Relaxed point defects in Sn2GeO6 (P21/c)

Each is one defect in a periodic cell, named by the atoms that it adds and removes. Nearby atoms may have rearranged, and its site needn't be the most stable one. Unless it was free, the lattice is the bulk crystal's, which may come from another functional.

Sn in place of one O atom (Ge16O95Sn33, charge +4), loosely relaxed in r2SCAN+rVV10:
144
Lattice="0 -9.1586 0 -12.8816 0 0.0089 -2.6857 0 -13.336" pbc="T T T"
Sn -7.579 -9.127 -13.307
Sn -7.569 -4.577 -13.29
Sn -10.686 -0.015 -13.297
O -3.507 -8.115 -13.048
O -12.19 -5.876 -12.998
O -3.511 -3.493 -12.962
O -12.21 -1.284 -12.96
Ge -4.885 -6.881 -12.571
O -13.615 -7.823 -12.502
O -9.155 -5.728 -12.537
O -13.615 -3.27 -12.475
Ge -4.934 -2.277 -12.515
O -9.146 -1.133 -12.531
O -6.269 -5.647 -12.109
O -6.296 -1.03 -12.098
Sn -15.052 -9.15 -11.869
Sn -15.033 -4.622 -11.895
O -10.7 -3.337 -11.773
O -10.699 -7.913 -11.743
O -7.901 -8.038 -11.556
O -3.644 -5.941 -11.486
O -7.892 -3.492 -11.549
O -3.684 -1.308 -11.463
Sn -12.396 -6.864 -11.164
Ge -9.26 -6.862 -11.055
Sn -12.405 -2.302 -11.147
Ge -9.256 -2.311 -11.075
O -5.163 -7.802 -10.93
O -5.185 -3.217 -10.912
O -13.827 -5.596 -10.584
O -13.83 -0.998 -10.589
O -10.785 -1.26 -10.457
Sn -6.603 -9.126 -10.357
O -10.785 -5.825 -10.432
Sn -6.582 -4.598 -10.373
O -2.342 -8.176 -10.085
O -2.357 -3.63 -10.101
O -8.101 -5.891 -9.905
O -8.089 -1.316 -9.948
Sn -3.839 -6.864 -9.652
Sn -3.838 -2.281 -9.68
O -12.56 -8.084 -9.56
O -12.558 -3.526 -9.551
O -9.494 -7.867 -9.389
O -9.478 -3.309 -9.412
O -5.273 -5.537 -9.083
O -5.295 -0.947 -9.083
Sn -10.956 -9.149 -8.936
Ge -14.077 -4.594 -8.948
Sn -10.94 -4.569 -8.878
Ge -14.071 -0.003 -8.949
O -6.753 -3.66 -8.553
O -6.817 -8.221 -8.5
O -2.558 -1.184 -8.472
O -2.546 -5.773 -8.433
O -12.618 -5.604 -8.193
Sn -8.193 -2.321 -8.186
O -12.628 -1.021 -8.221
Sn -8.291 -6.859 -8.115
O -4.161 -7.924 -7.904
O -4.171 -3.349 -7.939
O -9.698 -1.032 -7.649
O -14.171 -8.016 -7.454
O -9.744 -5.531 -7.473
Ge -5.512 -4.586 -7.476
O -14.207 -3.451 -7.465
Ge -5.525 -0.024 -7.473
O -11.088 -8.211 -7.028
O -6.953 -5.789 -7.001
O -11.158 -3.551 -7.044
O -6.962 -1.221 -6.973
Sn -2.912 -2.283 -6.756
Sn -12.631 -6.908 -6.68
Sn -2.867 -6.863 -6.688
Sn -12.698 -2.31 -6.688
O -8.584 -3.284 -6.375
O -4.427 -5.624 -6.277
O -4.421 -1.041 -6.282
O -8.674 -7.818 -6.215
Ge -9.972 -0.252 -6.075
Ge -9.969 -4.427 -5.953
O -1.394 -1.205 -5.884
O -5.781 -8.24 -5.832
O -1.313 -5.791 -5.757
O -5.821 -3.636 -5.832
O -11.374 -1.257 -5.426
Sn -7.01 -6.808 -5.296
O -11.329 -5.962 -5.326
Sn -7.204 -2.27 -5.249
O -2.899 -8.136 -5.1
O -2.941 -3.497 -5.142
O -12.977 -8.131 -4.977
O -12.995 -3.367 -4.917
O -8.735 -5.531 -4.797
O -8.799 -0.934 -4.811
Sn -4.593 -4.56 -4.491
Sn -4.599 -0.027 -4.472
Sn -9.911 -7.146 -4.406
Ge -1.533 -4.458 -4.42
Ge -1.528 -0.095 -4.445
O -10.27 -3.641 -4.283
O -6.062 -5.79 -3.886
O -6.119 -1.216 -3.898
O -2.991 -5.573 -3.738
Sn -11.742 -2.324 -3.674
O -2.992 -0.975 -3.653
O -7.57 -7.749 -3.487
Sn -12.555 -7.022 -3.409
O -7.492 -3.21 -3.439
O -13.211 -5.264 -3.209
O -13.206 -0.943 -3.24
O -4.797 -7.872 -2.954
Sn -8.979 -4.486 -2.922
O -4.795 -3.298 -2.945
Sn -8.843 -0.168 -2.905
O -1.53 -7.975 -2.785
O -1.74 -3.453 -2.758
O -10.387 -6.036 -2.57
O -10.393 -1.37 -2.438
Ge -6.282 -2.307 -2.256
Ge -6.321 -6.826 -2.247
Sn -3.197 -6.842 -2.18
Sn -3.221 -2.29 -2.129
O -11.909 -3.206 -1.851
O -11.861 -7.936 -1.82
O -7.706 -5.663 -1.798
O -7.637 -1.168 -1.703
O -4.883 -1.235 -1.552
O -4.883 -5.817 -1.55
Sn -0.594 -4.432 -1.368
Sn -0.544 -0.088 -1.379
O -9.262 -8.144 -1.259
O -9.305 -3.522 -1.201
O -1.935 -5.897 -0.874
O -6.439 -8.039 -0.844
Ge -10.641 -6.869 -0.788
O -6.405 -3.474 -0.817
O -1.984 -1.34 -0.829
Ge -10.683 -2.277 -0.738
O -3.341 -7.896 -0.416
O -12.039 -5.602 -0.391
O -3.356 -3.316 -0.349
O -12.049 -1.063 -0.268
Sn -7.989 -4.593 0

Sn in place of one O atom (Ge16O95Sn33, charge +6), loosely relaxed in r2SCAN+rVV10:
144
Lattice="0 -9.1586 0 -12.8816 0 0.0089 -2.6857 0 -13.336" pbc="T T T"
Sn -7.551 -4.58 -13.277
Sn -7.55 -0.001 -13.304
O -3.524 -8.103 -12.992
O -12.193 -5.885 -13.003
O -3.522 -3.509 -13.017
O -12.191 -1.283 -12.984
O -13.627 -7.855 -12.463
Ge -4.901 -6.871 -12.541
O -9.123 -5.731 -12.538
O -13.604 -3.265 -12.48
Ge -4.903 -2.303 -12.533
O -9.116 -1.159 -12.548
O -6.259 -5.634 -12.069
O -6.265 -1.062 -12.088
Sn -15.055 -4.577 -11.918
Sn -15.071 -0.019 -11.877
O -10.64 -7.933 -11.811
O -10.652 -3.364 -11.777
O -7.857 -8.071 -11.548
O -7.86 -3.487 -11.529
O -3.658 -5.905 -11.449
O -3.686 -1.331 -11.405
Sn -12.318 -6.892 -11.236
Sn -12.321 -2.306 -11.224
Ge -9.219 -6.898 -11.085
Ge -9.223 -2.314 -11.075
O -5.165 -7.815 -10.894
O -5.162 -3.242 -10.877
O -13.753 -5.57 -10.701
O -13.846 -1.097 -10.627
O -10.755 -5.854 -10.446
O -10.749 -1.274 -10.436
Sn -6.586 -0.022 -10.361
Sn -6.597 -4.591 -10.33
O -2.318 -3.572 -10.088
O -2.361 -8.239 -10.035
O -8.087 -5.915 -9.885
O -8.076 -1.336 -9.892
O -12.445 -8.157 -9.657
Sn -3.875 -6.842 -9.68
O -12.47 -3.479 -9.56
Sn -3.869 -2.305 -9.627
O -9.481 -7.912 -9.434
O -9.456 -3.327 -9.411
Ge -13.898 -4.572 -9.172
Ge -13.864 -0.044 -9.147
O -5.248 -5.479 -8.991
O -5.272 -0.956 -8.961
Sn -10.869 -4.618 -8.889
Sn -10.865 -0.045 -8.862
O -2.402 -5.793 -8.643
O -6.866 -8.24 -8.543
O -6.769 -3.629 -8.499
O -2.532 -1.064 -8.319
O -12.626 -5.595 -8.238
O -12.624 -1.088 -8.223
Sn -8.357 -6.913 -8.11
Sn -8.294 -2.318 -8.11
O -4.365 -7.811 -7.896
O -4.032 -3.407 -7.776
O -14.016 -7.95 -7.671
O -9.799 -5.638 -7.487
O -14.254 -3.461 -7.456
O -9.76 -1.042 -7.477
Ge -5.816 -0.003 -7.393
Ge -5.792 -4.676 -7.345
Sn -2.832 -8.594 -7.047
O -11.171 -8.198 -7.04
O -11.123 -3.646 -7.046
O -7.049 -5.914 -6.908
Sn -2.801 -5.037 -6.91
O -6.952 -1.336 -6.883
Sn -12.605 -6.851 -6.652
Sn -12.564 -2.376 -6.697
Sn -2.9 -2.229 -6.551
O -8.629 -8.01 -6.379
O -8.619 -3.451 -6.411
O -4.532 -5.67 -6.256
O -4.242 -0.741 -6.242
Ge -10.004 -4.644 -5.881
O -1.561 -0.793 -5.896
Ge -10.033 -0.033 -5.879
O -1.342 -5.759 -5.794
O -5.85 -3.634 -5.773
O -5.889 -8.252 -5.745
O -11.439 -5.812 -5.381
O -11.491 -1.231 -5.41
Sn -7.406 -6.952 -5.159
O -2.939 -3.686 -5.216
Sn -7.435 -2.421 -5.169
O -13.092 -7.95 -4.867
O -13.144 -3.267 -4.9
O -8.837 -5.589 -4.753
O -8.853 -1.019 -4.772
Sn -4.743 -4.672 -4.354
O -10.294 -8.244 -4.263
Ge -1.445 -4.606 -4.263
O -10.274 -3.662 -4.282
Sn -4.89 -0.065 -4.236
Ge -1.342 -0.053 -4.179
O -6.187 -5.912 -3.903
O -6.19 -1.43 -3.934
O -3.015 -5.667 -3.788
O -3.049 -0.947 -3.845
Sn -11.7 -6.906 -3.655
Sn -11.674 -2.342 -3.676
O -7.41 -7.965 -3.387
O -7.476 -3.374 -3.375
O -13.178 -5.543 -3.199
O -13.192 -1.055 -3.139
Sn -8.996 -0.049 -2.95
O -4.725 -7.804 -2.94
Sn -9.019 -4.63 -2.93
O -4.75 -3.297 -2.931
O -1.739 -8.148 -2.725
O -1.761 -3.569 -2.734
O -10.429 -5.962 -2.387
O -10.424 -1.371 -2.394
Ge -6.338 -6.85 -2.22
Ge -6.348 -2.345 -2.227
Sn -3.157 -6.815 -2.112
Sn -3.182 -2.267 -2.136
O -11.918 -7.849 -1.861
O -11.895 -3.263 -1.869
O -7.705 -5.723 -1.761
O -7.68 -1.148 -1.78
O -4.884 -1.178 -1.664
O -4.877 -5.781 -1.589
Sn -0.499 -9.151 -1.361
Sn -0.497 -4.556 -1.405
O -9.289 -8.135 -1.235
O -9.283 -3.544 -1.222
O -6.377 -8.051 -0.822
Ge -10.679 -6.894 -0.758
O -1.933 -5.882 -0.823
O -6.388 -3.477 -0.792
Ge -10.666 -2.299 -0.762
O -1.96 -1.307 -0.84
O -3.358 -7.867 -0.36
O -3.379 -3.276 -0.351
O -12.064 -5.647 -0.29
O -12.065 -1.076 -0.26
Sn -7.984 -4.617 -0.017
Sn -7.971 -0.036 -0.039

Sn in place of one O atom (Ge16O95Sn33, charge +3, atomic moments summing to 0.8 μB), loosely relaxed in r2SCAN+rVV10:
144
Lattice="0 -9.1586 0 -12.8816 0 0.0089 -2.6857 0 -13.336" pbc="T T T"
Sn -7.57 -9.134 -13.31
Sn -7.569 -4.573 -13.298
O -3.525 -8.097 -13.013
O -12.215 -5.85 -12.971
O -3.522 -3.521 -13.005
O -12.203 -1.289 -12.964
O -13.619 -7.836 -12.469
Ge -4.901 -6.874 -12.531
O -9.14 -5.717 -12.547
O -13.625 -3.27 -12.471
Ge -4.908 -2.293 -12.54
O -9.14 -1.136 -12.546
O -6.274 -5.632 -12.098
O -6.279 -1.042 -12.104
Sn -15.072 -9.152 -11.885
Sn -15.073 -4.581 -11.861
O -10.674 -7.889 -11.811
O -10.675 -3.351 -11.79
O -7.887 -8.045 -11.561
O -7.885 -3.483 -11.543
O -3.674 -5.918 -11.417
O -3.684 -1.322 -11.438
Sn -12.368 -6.848 -11.187
Sn -12.359 -2.323 -11.183
Ge -9.254 -6.872 -11.078
Ge -9.249 -2.306 -11.08
O -5.161 -7.804 -10.889
O -5.175 -3.233 -10.913
O -13.878 -5.634 -10.579
O -13.875 -1.098 -10.632
O -10.769 -1.258 -10.467
Sn -6.611 -9.149 -10.378
O -10.774 -5.821 -10.442
Sn -6.596 -4.595 -10.362
O -2.336 -8.215 -10.062
O -2.376 -3.605 -10.048
O -8.103 -5.898 -9.915
O -8.11 -1.311 -9.92
O -12.456 -8.183 -9.693
Sn -3.887 -2.269 -9.654
Sn -3.845 -6.855 -9.601
O -12.546 -3.57 -9.604
O -9.487 -7.878 -9.429
O -9.505 -3.294 -9.412
O -5.358 -0.993 -9.051
Ge -13.896 -0.057 -9.117
O -5.312 -5.534 -9.022
Ge -14.034 -4.616 -8.987
Sn -10.927 -4.583 -8.869
Sn -10.869 -0.034 -8.882
O -6.832 -3.629 -8.556
O -6.858 -8.224 -8.549
O -2.547 -5.74 -8.367
O -12.627 -5.662 -8.255
O -12.569 -1.115 -8.289
O -2.538 -1.12 -8.348
Sn -8.325 -6.87 -8.119
Sn -8.301 -2.293 -8.13
O -4.262 -8.036 -7.949
O -4.244 -3.362 -7.931
O -13.975 -8.083 -7.637
O -9.768 -5.575 -7.512
O -14.147 -3.448 -7.505
O -9.723 -0.989 -7.498
Ge -5.727 -0.023 -7.463
Ge -5.709 -4.556 -7.427
O -11.122 -8.18 -7.062
O -11.165 -3.618 -7.028
O -7.014 -5.832 -6.947
O -6.963 -1.28 -6.921
Sn -2.745 -8.799 -6.762
Sn -12.564 -6.868 -6.661
Sn -2.9 -2.571 -6.718
Sn -12.615 -2.309 -6.667
O -8.599 -7.946 -6.369
Sn -2.854 -6.225 -6.372
O -8.632 -3.37 -6.4
O -4.267 -0.999 -6.274
O -4.62 -5.495 -6.242
Ge -9.998 -9.152 -5.889
Ge -9.99 -4.597 -5.89
O -1.459 -1.182 -5.925
O -5.802 -8.244 -5.794
O -13.992 -5.511 -5.812
O -5.866 -3.533 -5.789
O -11.353 -5.832 -5.397
O -11.419 -1.207 -5.427
Sn -7.31 -6.89 -5.209
Sn -7.399 -2.34 -5.18
O -2.933 -3.652 -5.087
O -13.047 -7.927 -4.902
O -8.772 -5.535 -4.78
O -13.035 -3.257 -4.833
O -8.819 -0.962 -4.77
Sn -4.736 -4.547 -4.388
O -10.285 -8.222 -4.255
Ge -1.4 -4.496 -4.285
O -10.257 -3.637 -4.266
Sn -4.774 -0.1 -4.341
Ge -1.421 -0.024 -4.265
O -6.116 -5.875 -3.911
O -3.02 -5.754 -3.924
O -6.174 -1.339 -3.901
O -3.045 -1.022 -3.76
Sn -11.701 -6.876 -3.665
Sn -11.646 -2.279 -3.675
O -7.434 -7.885 -3.42
O -7.472 -3.312 -3.381
O -13.179 -5.522 -3.195
O -13.188 -0.983 -3.193
Sn -8.976 -9.153 -2.954
Sn -8.988 -4.61 -2.955
O -4.741 -7.87 -2.949
O -4.782 -3.297 -2.875
O -1.728 -8.13 -2.726
O -1.794 -3.613 -2.688
O -10.415 -5.935 -2.386
O -10.399 -1.337 -2.379
Ge -6.32 -6.853 -2.257
Sn -3.162 -6.831 -2.153
Ge -6.352 -2.294 -2.221
Sn -3.191 -2.266 -2.121
O -11.913 -7.815 -1.859
O -11.908 -3.22 -1.865
O -7.683 -5.701 -1.773
O -7.694 -1.109 -1.766
O -4.86 -5.79 -1.597
O -4.893 -1.205 -1.592
Sn -0.501 -9.141 -1.398
Sn -0.486 -4.56 -1.393
O -9.287 -8.104 -1.224
O -9.292 -3.537 -1.229
O -6.399 -8.03 -0.832
Ge -10.68 -6.867 -0.754
O -1.94 -5.891 -0.838
O -6.41 -3.458 -0.792
Ge -10.672 -2.291 -0.753
O -1.942 -1.319 -0.839
O -3.365 -7.861 -0.369
O -12.06 -5.632 -0.261
O -3.38 -3.28 -0.345
O -12.059 -1.048 -0.273
Sn -7.997 -4.604 -0.024
Sn -7.998 -0.016 -0.013
